Relaxed crystal structures

ZnS2O6F2 (P-3), relaxed in r2SCAN+rVV10:
{"group": "P-3", "cell": {"a": 4.932, "c": 6.679}, "sites": [["Zn", "1a", 0, 0, 0], ["S", "2d", "1/3", "2/3", 0.2329], ["O", "6g", 0.0657, 0.367, 0.1827], ["F", "2d", "1/3", "2/3", 0.466]]}

Zn2OS (I-42d), relaxed in r2SCAN+rVV10:
{"group": "I-42d", "cell": {"a": 4.945, "c": 9.881}, "sites": [["Zn", "8d", 0.1942, 0.25, 0.125], ["O", "4a", 0, 0, 0], ["S", "4b", 0, 0, 0.5]]}

Zn3O(SO4)2 (P21/m), relaxed in r2SCAN+rVV10:
{"group": "P2_1/m", "cell": {"a": 7.343, "b": 6.628, "c": 7.883, "beta": 117.82}, "sites": [["Zn", "2a", 0, 0, 0], ["Zn", "2e", 0.1701, 0.25, 0.7794], ["Zn", "2e", 0.3728, 0.25, 0.2615], ["S", "2e", 0.5565, 0.25, 0.7153], ["S", "2e", 0.8473, 0.25, 0.3003], ["O", "2e", 0.131, 0.25, 0.009], ["O", "2e", 0.3907, 0.25, 0.5163], ["O", "2e", 0.4611, 0.25, 0.8435], ["O", "2e", 0.6301, 0.25, 0.2544], ["O", "2e", 0.9747, 0.25, 0.5075], ["O", "4f", 0.1092, 0.5695, 0.7867], ["O", "4f", 0.31, 0.5703, 0.2465]]}

ZnSO4 (F-43m), relaxed in r2SCAN+rVV10:
{"group": "F-43m", "cell": {"a": 7.775}, "sites": [["Zn", "4a", 0, 0, 0], ["S", "4c", 0.25, 0.25, 0.25], ["O", "16e", 0.1414, 0.1414, 0.1414]]}

ZnF2 (Pbcn), relaxed in r2SCAN+rVV10:
{"group": "Pbcn", "cell": {"a": 4.657, "b": 5.637, "c": 5.125}, "sites": [["Zn", "4c", 0, 0.1626, 0.25], ["F", "8d", 0.2331, 0.1103, 0.5797]]}

Zn4O3S (I-42m), relaxed in r2SCAN+rVV10:
{"group": "I-42m", "cell": {"a": 4.775, "c": 9.348}, "sites": [["Zn", "8i", 0.223, 0.223, 0.1368], ["O", "2a", 0, 0, 0], ["O", "4d", 0, 0.5, 0.25], ["S", "2b", 0, 0, 0.5]]}

Zn4OS3 (P-43m), relaxed in r2SCAN+rVV10:
{"group": "P-43m", "cell": {"a": 5.163}, "sites": [["Zn", "4e", 0.2275, 0.2275, 0.2275], ["O", "1a", 0, 0, 0], ["S", "3c", 0, 0.5, 0.5]]}

Zn2O(SO4) (C2/m), relaxed in r2SCAN+rVV10:
{"group": "C2/m", "cell": {"a": 9.625, "b": 6.137, "c": 7.47, "beta": 118.34}, "sites": [["Zn", "4e", 0.25, 0.25, 0], ["Zn", "4i", 0.0692, 0, 0.222], ["S", "4i", 0.3927, 0, 0.6838], ["O", "4i", 0.1522, 0, 0.0284], ["O", "4i", 0.2826, 0, 0.4666], ["O", "4i", 0.3099, 0, 0.8071], ["O", "8j", -0.0026, 0.305, 0.735]]}

Zn3O(SO4)2 (C2/c), relaxed in r2SCAN+rVV10:
{"group": "C2/c", "cell": {"a": 13.747, "b": 7.357, "c": 6.613, "beta": 91.22}, "sites": [["Zn", "4a", 0, 0, 0], ["Zn", "8f", 0.1222, 0.2646, 0.2511], ["S", "8f", 0.146, 0.3055, 0.7417], ["O", "4e", 0, 0.1279, 0.25], ["O", "8f", 0.0983, 0.217, 0.9138], ["O", "8f", 0.0997, 0.4812, 0.6942], ["O", "8f", 0.1335, 0.1861, 0.5615], ["O", "8f", 0.2492, 0.3377, 0.7922]]}

ZnSO4 (I-4), relaxed in r2SCAN+rVV10:
{"group": "I-4", "cell": {"a": 4.777, "c": 7.45}, "sites": [["Zn", "2a", 0, 0, 0], ["S", "2c", 0, 0.5, 0.25], ["O", "8g", 0.1629, 0.3025, 0.1386]]}
